Relaxed structures from a DFT study of an O vacancy in amorphous In-Zn oxide (In:Zn = 5:1)

They can include metastable forms and reference structures, such as a clean host or a free molecule. Learned potentials proposed many of the starting structures, and made any amorphous part.

A periodic cell (In60O101Zn12), relaxed in HSE06:
173
Lattice="13.2382 0 0 0 13.2382 0 0 0 13.2382" pbc="T T T"
In 9.291 4.837 0.024
O 7.394 2.045 0.174
In 11.163 1.643 0.302
In 13.152 12.226 0.254
Zn 7.307 8.276 0.386
Zn 7.902 0.06 0.546
O 6.068 6.741 0.539
O 12.789 8.514 0.591
In 2.342 10.283 0.592
In 5.369 1.941 0.702
O 10.569 6.198 0.946
In 5.451 11.079 0.897
In 4.189 7.552 0.962
O 10.332 3.366 1.126
O 11.376 11.428 1.087
O 5.943 13.131 1.085
O 1.405 3.423 1.224
In 3.299 4.343 1.457
O 2.59 6.335 1.471
O 9.487 0.692 1.559
O 12.49 0.702 1.624
In 0.601 7.003 1.567
O 4.044 9.559 1.616
In 1.504 1.407 1.706
O 7.936 4.695 1.764
O 0.867 10.99 1.835
O 3.668 2.242 1.95
O 10.083 9.318 2.007
In 8.405 2.619 2.201
Zn 9.758 7.382 2.217
In 12.201 9.738 2.221
O 7.842 7.885 2.274
O 7.088 11.202 2.281
O 13.071 5.426 2.533
In 11.18 4.561 2.629
In 6.632 6.094 2.602
In 10.983 12.819 2.722
O 6.468 1.972 2.836
O 4.915 7.381 3.036
O 4.597 4.701 3.19
In 8.263 9.793 3.25
In 6.17 13.022 3.251
O 1.574 0.319 3.412
O 12.955 8.127 3.436
O 10.238 6.161 3.732
O 12.188 11.324 3.7
In 4.535 2.684 3.837
O 12.446 3.242 3.787
O 9.672 3.385 3.788
In 4.53 9.343 3.829
In 1.118 11.491 3.9
O 2.462 9.759 4.05
In 0.754 4.552 4.192
O 4.885 11.371 4.234
O 10.21 0.469 4.392
O 4.646 0.733 4.512
O 9.527 10.897 4.483
In 4.048 6.193 4.618
O 6.707 9.39 4.639
O 2.296 3.153 4.724
O 1.971 6.371 4.675
Zn 11.695 7.019 4.74
O 6.932 5.885 4.79
In 11.124 2.217 4.942
In 1.199 8.411 4.914
In 8.913 4.957 4.978
O 7.195 12.994 5.104
In 1.386 1.219 5.309
In 11.344 10.319 5.431
Zn 3.705 12.464 5.408
O 4.49 8.028 5.641
O 12.885 5.685 5.711
Zn 6.652 7.71 5.662
O 0.193 10.107 5.67
O 1.843 12.319 5.709
In 9.179 12.525 5.744
O 12.672 1.087 5.838
O 10.879 8.375 5.83
O 5.087 3.048 5.917
In 6.272 11.074 5.893
O 7.941 3.35 5.995
In 5.896 1.085 6.238
Zn 6.401 4.445 6.33
O 3.713 5.458 6.684
O 9.925 5.527 6.674
In 3.197 3.379 6.86
In 1.599 5.993 6.882
O 2.76 1.379 6.962
O 10.904 2.862 6.958
O 4.991 12.5 6.953
O 7.841 7.938 7.105
O 1.579 8.055 7.053
O 7.988 11.298 7.135
O 11.233 11.677 7.069
O 1.157 4.011 7.3
In 11.802 4.753 7.265
In 0.804 11.244 7.278
O 9.51 0.602 7.397
In 9.851 7.467 7.45
In 3.635 8.796 7.432
In 11.722 0.621 7.632
O 5.468 9.884 7.553
In 8.838 2.611 7.651
O 6.915 1.324 8
O 6.501 5.201 8.064
O 11.819 6.815 8.23
O 2.639 10.607 8.196
In 7.501 9.544 8.331
O 0.356 13.025 8.252
In 8.034 12.824 8.673
In 2.265 0.572 8.777
In 4.638 5.647 8.774
In 0.166 7.968 8.838
O 9.706 9.207 8.785
O 13.075 10.073 8.85
In 4.698 11.456 8.867
O 3.993 7.583 9.045
In 11.113 10.727 9.023
O 3.504 3.889 9.066
O 1.367 6.169 9.228
O 12.252 4.262 9.316
In 1.215 4.037 9.409
O 8.936 3.465 9.55
O 9.305 6.586 9.596
O 6.711 11.437 9.609
O 4.183 0.138 9.704
O 11.469 1.186 9.672
Zn 5.801 1.255 9.665
O 9.608 11.893 9.708
In 7.676 5.338 9.768
O 1.463 2.052 10.03
Zn 11.208 5.923 9.977
O 7.07 8.81 10.243
In 1.931 10.422 10.336
O 7.77 0.653 10.525
O 5.92 3.002 10.466
In 10.94 3.111 10.519
O 4.037 10.228 10.49
O 1.672 12.561 10.498
O 5.738 6.133 10.617
In 9.738 8.342 10.709
O 1.082 8.509 10.669
In 5.037 8.321 10.754
In 13.236 0.818 10.877
O 11.661 7.536 11.052
In 3.977 3.34 11.164
In 9.854 13.232 11.177
In 1.957 6.691 11.285
In 7.771 2.562 11.383
O 2.161 4.494 11.408
O 11.063 10.098 11.367
In 7.376 10.584 11.382
O 10.786 4.889 11.702
O 9.8 1.953 11.917
O 7.789 4.696 11.86
Zn 12.761 9.146 11.894
In 3.125 13.14 11.888
O 12.549 2.58 12.062
O 11.788 13.134 12.123
O 4.153 1.584 12.247
O 3.568 7.681 12.179
O 0.931 10.632 12.321
Zn 6 5.353 12.415
O 8.754 8.899 12.458
O 8.638 11.884 12.554
In 0.563 4.024 12.723
Zn 11.722 6.511 12.681
O 0.413 6.082 12.753
O 6.141 9.685 12.793
O 1.391 0.452 13.07
O 4.691 4.086 13.134
In 10.031 10.362 13.224
O 3.683 11.709 13.221

A periodic cell (In60O101Zn12), relaxed in r2SCAN:
173
Lattice="13.2382 0 0 0 13.2382 0 0 0 13.2382" pbc="T T T"
In 9.239 4.869 0.023
In 10.023 10.208 0.021
O 7.418 1.988 0.19
In 11.133 1.65 0.307
In 13.095 12.217 0.284
Zn 7.272 8.239 0.373
O 2.021 8.284 0.528
O 12.364 8.444 0.529
O 5.996 6.756 0.577
In 2.313 10.271 0.629
Zn 7.894 13.222 0.6
In 5.386 1.925 0.705
In 5.485 11.057 0.85
O 10.579 6.154 0.966
In 4.004 7.565 0.962
O 10.279 3.361 1.108
O 11.307 11.392 1.093
O 5.896 13.113 1.065
In 3.547 4.341 1.432
In 0.614 7.081 1.458
O 9.448 0.672 1.586
O 2.604 6.053 1.591
O 12.412 0.674 1.661
In 1.256 1.589 1.68
O 4.217 9.622 1.672
O 7.922 4.698 1.8
O 3.57 2.322 1.917
O 0.797 10.985 1.852
O 10.044 9.309 2.119
In 8.399 2.615 2.201
Zn 9.726 7.371 2.175
In 12.171 9.713 2.24
O 13.193 5.316 2.299
O 7.811 7.88 2.287
O 7.163 11.267 2.252
In 11.214 4.595 2.554
In 6.582 6.102 2.601
In 10.874 12.748 2.744
O 6.41 1.966 2.81
O 4.836 7.358 3.036
O 4.744 4.683 3.243
In 6.129 13.017 3.24
O 1.541 0.39 3.34
In 8.258 9.799 3.262
O 12.981 8.079 3.396
O 12.544 3.231 3.686
O 10.27 6.171 3.708
O 12.156 11.324 3.723
O 9.738 3.4 3.759
In 4.542 9.349 3.794
In 4.465 2.682 3.862
In 1.085 11.537 3.88
In 0.789 4.639 4.127
O 2.465 9.802 4.057
O 4.892 11.389 4.232
O 10.191 0.533 4.39
O 4.573 0.732 4.508
O 9.526 11.003 4.456
In 4.046 6.189 4.632
O 6.71 9.401 4.643
O 2.317 3.214 4.729
O 1.971 6.395 4.692
Zn 11.694 7.05 4.727
O 6.943 5.903 4.804
In 11.198 2.247 4.889
In 8.936 4.966 4.936
In 1.206 8.43 4.912
O 7.143 13.043 5.106
In 1.415 1.243 5.27
Zn 3.674 12.426 5.396
In 11.302 10.357 5.472
O 12.869 5.692 5.639
O 4.516 8.036 5.638
Zn 6.63 7.717 5.672
O 0.159 10.093 5.668
O 1.815 12.337 5.69
In 9.123 12.619 5.716
O 12.695 1.078 5.806
O 10.802 8.391 5.758
O 5.053 3.075 5.931
O 7.949 3.314 5.914
In 6.26 11.089 5.897
In 5.826 1.11 6.254
Zn 6.418 4.44 6.254
O 3.684 5.492 6.705
O 9.936 5.468 6.674
O 10.95 2.832 6.945
In 3.157 3.429 6.907
O 4.948 12.508 6.945
O 2.766 1.416 6.954
In 1.558 6.053 6.952
O 7.839 7.918 7.099
O 1.592 8.098 7.06
O 8.014 11.322 7.103
In 11.865 4.722 7.249
O 11.373 11.662 7.171
In 0.741 11.236 7.289
O 9.532 0.602 7.418
O 1.094 4.074 7.377
In 9.869 7.435 7.421
In 3.626 8.812 7.419
O 5.484 9.889 7.547
In 11.757 0.663 7.647
In 8.853 2.644 7.608
O 6.913 1.347 7.989
O 6.534 5.113 8.012
O 11.874 6.779 8.145
O 2.629 10.643 8.188
O 0.386 13.053 8.225
In 7.555 9.564 8.293
O 9.768 9.192 8.729
In 8.026 12.854 8.658
In 2.261 0.588 8.777
In 4.696 5.66 8.756
In 4.642 11.453 8.856
O 4.105 7.611 8.999
O 13.134 10.067 8.97
O 3.488 3.943 9.093
In 0.07 7.917 9.1
In 11.136 10.722 9.123
O 12.244 4.259 9.335
O 1.388 6.204 9.346
O 8.953 3.432 9.539
In 1.199 4.093 9.547
O 9.33 6.572 9.511
O 6.66 11.469 9.537
O 4.18 0.152 9.696
Zn 5.788 1.249 9.651
O 11.488 1.17 9.717
In 7.73 5.279 9.724
O 9.509 11.819 9.757
Zn 11.187 5.896 9.933
O 1.496 2.076 10.052
O 7.27 8.88 10.262
O 5.91 2.994 10.433
In 1.883 10.439 10.357
O 5.919 6.186 10.514
O 4.03 10.186 10.492
O 1.677 12.58 10.489
O 7.732 0.616 10.552
In 10.963 3.13 10.582
In 5.138 8.326 10.726
In 9.678 8.313 10.682
O 1.141 8.513 10.821
O 11.731 7.544 10.904
In 0.038 0.898 11.008
In 3.972 3.326 11.168
In 9.864 13.226 11.172
O 11.01 10.071 11.342
In 7.412 10.736 11.303
In 7.745 2.549 11.404
In 1.986 6.694 11.495
O 2.182 4.437 11.56
O 10.687 4.968 11.668
O 9.776 1.952 11.914
O 7.751 4.675 11.857
In 3.084 13.143 11.926
Zn 12.765 9.188 11.969
O 12.555 2.677 12.127
O 3.897 7.257 12.06
O 11.752 13.164 12.159
O 4.152 1.567 12.264
Zn 5.966 5.482 12.346
O 0.821 10.721 12.315
Zn 11.71 6.546 12.642
O 8.903 8.582 12.605
O 8.669 11.836 12.592
O 6.24 9.709 12.703
O 0.366 5.983 12.763
O 1.3 0.493 13.034
O 4.864 4.03 13.097
In 0.73 3.924 13.152
O 3.666 11.657 13.18

A periodic cell (In60O101Zn12), relaxed in HSE06:
173
Lattice="13.2382 0 0 0 13.2382 0 0 0 13.2382" pbc="T T T"
In 9.242 4.842 0.014
In 10.025 10.274 0.002
O 7.406 1.986 0.168
In 11.139 1.675 0.284
In 13.094 12.22 0.257
Zn 7.235 8.268 0.387
O 5.977 6.754 0.578
O 2.026 8.305 0.633
O 12.396 8.427 0.561
Zn 7.891 13.229 0.596
In 5.381 1.911 0.686
In 2.306 10.281 0.662
O 10.541 6.161 0.942
In 5.458 11.08 0.887
In 3.995 7.571 0.965
O 10.286 3.368 1.116
O 11.321 11.411 1.087
O 5.89 13.118 1.086
In 3.592 4.338 1.452
In 0.626 7.065 1.48
O 9.454 0.687 1.575
O 12.405 0.697 1.631
O 2.622 6.025 1.553
In 1.246 1.59 1.676
O 4.217 9.631 1.699
O 7.902 4.697 1.772
O 3.61 2.331 1.927
O 0.787 11.014 1.852
O 10.031 9.333 2.069
In 8.391 2.627 2.193
Zn 9.735 7.385 2.179
In 12.168 9.718 2.228
O 7.816 7.894 2.268
O 7.164 11.287 2.262
O 13.167 5.352 2.361
In 11.2 4.599 2.568
In 6.595 6.116 2.599
In 10.912 12.791 2.72
O 6.434 1.958 2.81
O 4.84 7.355 3.038
O 1.498 0.412 3.343
O 4.746 4.679 3.272
In 8.256 9.82 3.251
In 6.143 13.023 3.252
O 12.967 8.108 3.419
O 12.491 3.263 3.723
O 10.27 6.176 3.704
O 12.142 11.324 3.708
O 9.706 3.408 3.758
In 4.533 9.35 3.803
In 4.499 2.673 3.863
In 1.071 11.541 3.876
O 2.459 9.809 4.065
In 0.767 4.627 4.151
O 4.906 11.379 4.243
O 10.222 0.509 4.391
O 4.594 0.729 4.504
O 9.51 10.962 4.499
In 4.035 6.201 4.621
O 6.714 9.404 4.631
O 2.293 3.207 4.731
O 1.966 6.4 4.685
Zn 11.684 7.05 4.75
O 6.971 5.91 4.788
In 11.163 2.253 4.91
In 1.202 8.44 4.906
In 8.944 4.973 4.952
O 7.15 13.034 5.11
In 1.397 1.241 5.278
Zn 3.681 12.422 5.395
In 11.316 10.363 5.464
O 4.504 8.043 5.632
O 12.881 5.695 5.672
Zn 6.661 7.722 5.657
O 0.172 10.11 5.659
O 1.815 12.343 5.664
In 9.121 12.607 5.706
O 12.688 1.134 5.844
O 10.843 8.411 5.802
O 5.065 3.041 5.939
In 6.267 11.077 5.9
O 7.975 3.347 5.952
In 5.827 1.077 6.265
Zn 6.421 4.425 6.268
O 9.957 5.552 6.643
O 3.697 5.466 6.673
O 10.912 2.887 6.924
In 3.162 3.411 6.89
In 1.582 6.039 6.915
O 4.955 12.488 6.946
O 2.745 1.412 6.957
O 7.856 7.959 7.096
O 1.587 8.073 7.054
O 8 11.317 7.117
O 11.385 11.649 7.16
In 11.831 4.757 7.254
In 0.772 11.221 7.279
O 9.551 0.596 7.389
O 1.135 4.085 7.375
In 9.868 7.482 7.441
In 3.625 8.811 7.412
In 11.769 0.628 7.649
In 8.855 2.615 7.621
O 5.475 9.893 7.551
O 6.934 1.304 7.977
O 6.538 5.141 8.013
O 11.857 6.814 8.187
O 2.636 10.621 8.176
O 0.408 13.022 8.21
In 7.519 9.559 8.321
In 4.692 5.627 8.742
In 8.063 12.824 8.666
In 2.267 0.575 8.779
O 9.735 9.216 8.789
In 4.677 11.436 8.876
O 4.076 7.566 8.955
O 13.14 10.048 8.953
O 3.5 3.922 9.082
In 0.116 7.913 9.066
In 11.161 10.713 9.101
O 12.245 4.272 9.313
O 1.378 6.187 9.367
O 8.947 3.452 9.525
In 1.204 4.077 9.518
O 9.32 6.597 9.55
Zn 5.811 1.213 9.645
O 6.715 11.442 9.589
O 4.187 0.125 9.669
O 11.54 1.219 9.681
In 7.721 5.305 9.727
O 9.636 11.907 9.708
Zn 11.189 5.898 9.944
O 1.487 2.065 10.027
O 7.09 8.826 10.231
O 5.904 2.949 10.444
In 1.881 10.436 10.361
O 7.774 0.638 10.52
O 5.863 6.119 10.517
O 4.004 10.168 10.469
O 1.679 12.578 10.498
In 10.969 3.128 10.554
In 5.056 8.28 10.684
In 9.77 8.316 10.707
O 1.142 8.504 10.811
In 0.028 0.91 10.987
O 11.739 7.517 10.962
In 3.979 3.309 11.161
In 9.837 13.226 11.202
In 7.752 2.554 11.385
O 11.047 10.065 11.361
In 7.392 10.592 11.359
O 2.183 4.406 11.532
In 1.965 6.659 11.471
O 10.693 4.936 11.666
O 7.763 4.674 11.846
O 9.788 1.963 11.898
Zn 12.789 9.164 11.994
In 3.056 13.135 11.951
O 12.564 2.677 12.116
O 3.837 7.284 12.061
O 11.751 13.176 12.14
O 4.128 1.553 12.261
O 0.84 10.713 12.326
Zn 5.976 5.459 12.362
O 8.769 8.805 12.474
O 8.647 11.846 12.557
Zn 11.736 6.48 12.66
O 0.396 5.95 12.789
O 6.178 9.722 12.772
O 1.291 0.49 13.044
In 0.769 3.886 13.121
O 4.857 4.008 13.09
O 3.647 11.661 13.201

A periodic cell (In60O101Zn12), relaxed in r2SCAN:
173
Lattice="13.2382 0 0 0 13.2382 0 0 0 13.2382" pbc="T T T"
In 9.992 10.282 0.052
In 11.085 1.557 0.248
O 7.444 2.03 0.154
In 13.123 12.206 0.281
Zn 7.939 0.046 0.413
Zn 7.23 8.216 0.433
O 2.03 8.294 0.498
O 12.368 8.492 0.532
O 5.978 6.712 0.574
In 5.407 1.923 0.679
In 2.328 10.271 0.674
In 5.468 11.065 0.911
O 10.507 6.177 0.96
In 3.994 7.532 0.978
O 5.983 13.11 1.035
O 10.31 3.328 1.058
O 11.313 11.43 1.108
O 1.359 3.399 1.252
In 3.335 4.236 1.435
In 0.666 7.114 1.497
O 9.463 0.656 1.551
O 12.454 0.683 1.629
In 1.393 1.401 1.71
O 2.614 6.086 1.718
O 4.191 9.614 1.714
O 7.936 4.679 1.781
O 3.683 2.189 1.938
O 0.802 10.998 1.873
O 10.024 9.313 2.102
In 8.425 2.603 2.186
Zn 9.695 7.368 2.224
In 12.151 9.74 2.245
O 7.788 7.855 2.311
O 7.145 11.212 2.283
In 11.181 4.591 2.547
O 13.039 5.54 2.464
In 6.555 6.041 2.591
O 6.488 1.943 2.82
In 10.92 12.796 2.755
O 4.872 7.362 3.051
O 4.715 4.664 3.211
In 6.233 13.01 3.238
In 8.257 9.775 3.296
O 1.589 0.307 3.405
O 12.97 8.166 3.435
O 12.512 3.251 3.665
O 9.729 3.407 3.746
O 10.246 6.178 3.731
O 12.149 11.337 3.739
In 4.554 2.663 3.832
In 4.565 9.343 3.825
In 1.088 11.496 3.935
In 0.782 4.622 4.077
O 2.482 9.794 4.098
O 4.936 11.379 4.246
O 10.185 0.524 4.414
O 4.654 0.716 4.51
O 9.509 10.937 4.523
In 4.026 6.175 4.588
O 2.315 3.196 4.7
O 1.955 6.396 4.706
Zn 11.72 7.032 4.702
O 6.722 9.38 4.691
O 6.941 5.887 4.804
In 11.195 2.257 4.874
In 1.203 8.433 4.929
In 8.935 4.971 4.951
O 7.226 13.01 5.129
In 1.445 1.233 5.294
Zn 3.726 12.427 5.392
In 11.317 10.326 5.476
O 12.871 5.679 5.668
Zn 6.639 7.685 5.689
O 4.508 8.012 5.651
O 0.178 10.13 5.687
O 1.873 12.324 5.73
O 12.712 1.087 5.773
O 10.872 8.359 5.817
In 9.222 12.568 5.815
O 5.081 3.066 5.914
O 7.949 3.31 5.905
In 6.314 11.096 5.91
In 5.888 1.1 6.24
Zn 6.418 4.444 6.251
O 3.694 5.483 6.684
O 9.903 5.476 6.713
O 10.946 2.834 6.931
In 3.184 3.42 6.858
In 1.562 6.022 6.912
O 2.808 1.406 6.953
O 4.999 12.499 6.97
O 7.858 7.937 7.112
O 1.565 8.092 7.075
O 11.171 11.751 7.079
O 8.025 11.356 7.199
O 1.122 4.03 7.332
In 11.831 4.746 7.265
In 0.816 11.228 7.314
In 3.638 8.79 7.424
O 9.523 0.623 7.529
In 9.869 7.458 7.464
In 11.786 0.695 7.612
In 8.841 2.656 7.604
O 5.487 9.881 7.561
O 6.904 1.375 7.999
O 6.554 5.154 7.997
O 11.833 6.804 8.212
O 2.65 10.599 8.239
O 0.405 13.052 8.201
In 7.519 9.548 8.339
In 4.698 5.635 8.742
In 7.987 12.896 8.722
In 2.295 0.579 8.765
O 9.704 9.318 8.804
In 0.113 8.002 8.925
O 12.998 10.11 8.869
In 4.716 11.432 8.88
O 4.059 7.577 9.012
O 3.489 3.93 9.073
In 11.047 10.906 9.134
O 12.257 4.266 9.333
O 1.35 6.218 9.274
O 8.947 3.437 9.54
In 1.22 4.082 9.463
O 9.339 6.595 9.557
O 6.791 11.361 9.605
O 4.196 0.109 9.696
O 11.616 1.225 9.663
Zn 5.752 1.278 9.686
In 7.719 5.305 9.735
Zn 11.237 5.924 10.011
O 1.564 2.076 10.061
O 7.169 8.763 10.272
O 5.901 3.043 10.434
In 1.953 10.441 10.401
In 10.947 3.096 10.539
O 5.869 6.118 10.53
O 4.083 10.187 10.523
O 1.704 12.57 10.481
O 7.531 0.59 10.553
In 5.106 8.257 10.743
In 9.683 8.348 10.707
O 1.092 8.554 10.718
In 10.084 13.041 10.883
In 0.106 0.872 10.982
O 11.663 7.587 11.003
In 3.944 3.342 11.163
In 7.773 2.52 11.348
In 1.958 6.749 11.397
O 10.954 10.143 11.36
In 7.348 10.542 11.436
O 2.116 4.491 11.473
O 10.77 4.894 11.693
O 9.785 1.744 11.775
O 7.759 4.658 11.846
Zn 12.736 9.233 11.926
In 3.138 13.128 11.91
O 12.526 2.595 12.097
O 3.848 7.229 12.06
O 11.832 13.125 12.114
O 4.195 1.56 12.215
O 0.848 10.705 12.319
Zn 5.942 5.406 12.369
O 8.75 8.779 12.549
O 8.666 11.832 12.484
O 0.34 6.131 12.745
In 0.475 4.091 12.794
Zn 11.667 6.731 12.762
O 6.103 9.624 12.79
O 1.358 0.48 13.028
O 4.744 4.029 13.114
In 9.252 4.838 13.235
O 3.665 11.677 13.225

A periodic cell (In60O101Zn12), relaxed in HSE06:
173
Lattice="13.2382 0 0 0 13.2382 0 0 0 13.2382" pbc="T T T"
O 7.416 1.955 0.085
In 9.929 10.29 0.06
In 11.083 1.583 0.265
In 13.077 12.171 0.252
Zn 7.211 8.209 0.414
Zn 7.938 0.01 0.451
In 5.405 1.879 0.606
O 5.956 6.702 0.582
O 2.044 8.317 0.619
O 12.411 8.436 0.573
In 2.326 10.286 0.72
In 5.467 11.06 0.911
O 10.496 6.15 0.964
In 3.99 7.532 0.98
O 10.311 3.337 1.1
O 11.293 11.413 1.107
O 5.951 13.097 1.073
O 1.432 3.341 1.241
In 3.39 4.208 1.463
In 0.684 7.085 1.509
O 9.465 0.667 1.557
O 12.416 0.676 1.632
In 1.266 1.38 1.733
O 2.643 6.042 1.661
O 4.205 9.627 1.73
O 7.902 4.654 1.753
O 0.784 11.023 1.87
O 3.819 2.218 1.954
O 10.012 9.306 2.084
In 8.456 2.605 2.199
Zn 9.69 7.359 2.212
In 12.143 9.718 2.232
O 7.783 7.851 2.301
O 7.134 11.208 2.299
O 13.068 5.509 2.463
In 11.181 4.609 2.565
In 6.562 6.048 2.594
In 10.907 12.776 2.747
O 6.598 1.895 2.87
O 4.865 7.361 3.059
O 4.749 4.676 3.246
In 6.25 12.98 3.247
In 8.249 9.772 3.286
O 1.555 0.315 3.411
O 12.952 8.165 3.463
O 12.486 3.26 3.67
O 10.249 6.18 3.738
O 12.14 11.314 3.719
In 4.742 2.659 3.791
O 9.721 3.424 3.769
In 4.551 9.34 3.826
In 1.069 11.492 3.934
In 0.757 4.616 4.114
O 2.467 9.796 4.083
O 4.936 11.361 4.269
O 10.21 0.513 4.407
O 4.684 0.712 4.485
O 9.505 10.925 4.501
In 4.021 6.187 4.591
O 2.249 3.204 4.73
O 1.957 6.399 4.71
Zn 11.701 7.046 4.733
O 6.727 9.375 4.685
O 6.97 5.884 4.808
In 11.185 2.256 4.877
In 1.204 8.438 4.92
In 8.948 4.978 4.975
O 7.24 12.984 5.144
In 1.429 1.234 5.295
Zn 3.727 12.435 5.386
In 11.319 10.324 5.458
O 12.874 5.682 5.691
Zn 6.665 7.687 5.679
O 4.496 8.021 5.651
O 0.179 10.134 5.675
O 1.869 12.324 5.713
O 12.708 1.131 5.805
O 10.862 8.38 5.844
In 9.247 12.546 5.802
O 5.103 3.042 5.9
In 6.307 11.072 5.908
O 7.974 3.327 5.953
In 5.903 1.072 6.201
Zn 6.433 4.436 6.282
O 3.712 5.464 6.676
O 9.913 5.527 6.713
In 3.177 3.413 6.79
O 10.945 2.867 6.917
In 1.585 6.032 6.907
O 2.774 1.416 6.957
O 11.116 11.775 6.998
O 5.015 12.496 6.958
O 7.858 7.95 7.128
O 1.572 8.088 7.062
O 8.008 11.325 7.199
O 1.169 4.061 7.348
In 11.812 4.777 7.271
In 0.822 11.2 7.304
In 3.642 8.784 7.428
O 9.486 0.632 7.502
In 9.865 7.496 7.489
In 11.768 0.663 7.602
In 8.892 2.668 7.622
O 5.476 9.89 7.567
O 6.833 1.373 8.005
O 6.561 5.13 8.038
O 11.825 6.834 8.219
O 2.636 10.582 8.233
O 0.375 13.009 8.179
In 7.499 9.544 8.355
In 7.896 12.884 8.627
In 4.707 5.615 8.748
In 2.218 0.584 8.752
O 12.947 10.097 8.815
In 0.11 8.021 8.916
O 9.681 9.349 8.853
In 4.688 11.436 8.871
O 4.07 7.55 8.988
O 3.548 3.887 9.089
In 11.029 10.966 9.135
O 12.267 4.299 9.32
O 1.35 6.227 9.279
Zn 5.505 1.425 9.429
In 1.237 4.091 9.45
O 8.964 3.473 9.529
O 4.128 0.127 9.612
O 11.615 1.28 9.649
O 9.33 6.64 9.586
O 6.728 11.44 9.641
In 7.737 5.332 9.761
O 1.499 2.082 10.026
Zn 11.238 5.955 10.003
O 7.052 8.803 10.25
O 8.14 0.536 10.444
In 1.948 10.452 10.419
O 5.926 2.902 10.486
O 5.854 6.08 10.549
O 4.051 10.196 10.5
O 1.675 12.583 10.497
In 10.984 3.166 10.559
In 5.054 8.256 10.731
In 9.765 8.378 10.738
O 1.097 8.569 10.697
In 10.159 13.179 10.764
In 0.092 0.916 11.021
O 11.709 7.577 11.019
In 3.961 3.352 11.184
In 7.826 2.451 11.295
O 2.134 4.487 11.44
In 1.943 6.747 11.361
In 7.303 10.53 11.43
O 10.97 10.103 11.458
O 10.774 4.944 11.701
O 9.865 1.898 11.823
O 7.777 4.609 11.835
Zn 12.742 9.21 11.968
In 3.063 13.12 11.958
O 12.565 2.641 12.126
O 3.792 7.288 12.055
O 11.818 13.173 12.12
O 4.111 1.551 12.206
O 0.862 10.693 12.338
Zn 5.99 5.379 12.395
O 8.724 8.755 12.514
O 8.546 11.747 12.573
O 0.381 6.114 12.747
In 0.564 4.088 12.814
Zn 11.689 6.677 12.766
O 6.077 9.622 12.801
O 1.305 0.46 13.06
O 4.751 4.011 13.089
In 9.259 4.806 13.231
O 3.655 11.662 13.218
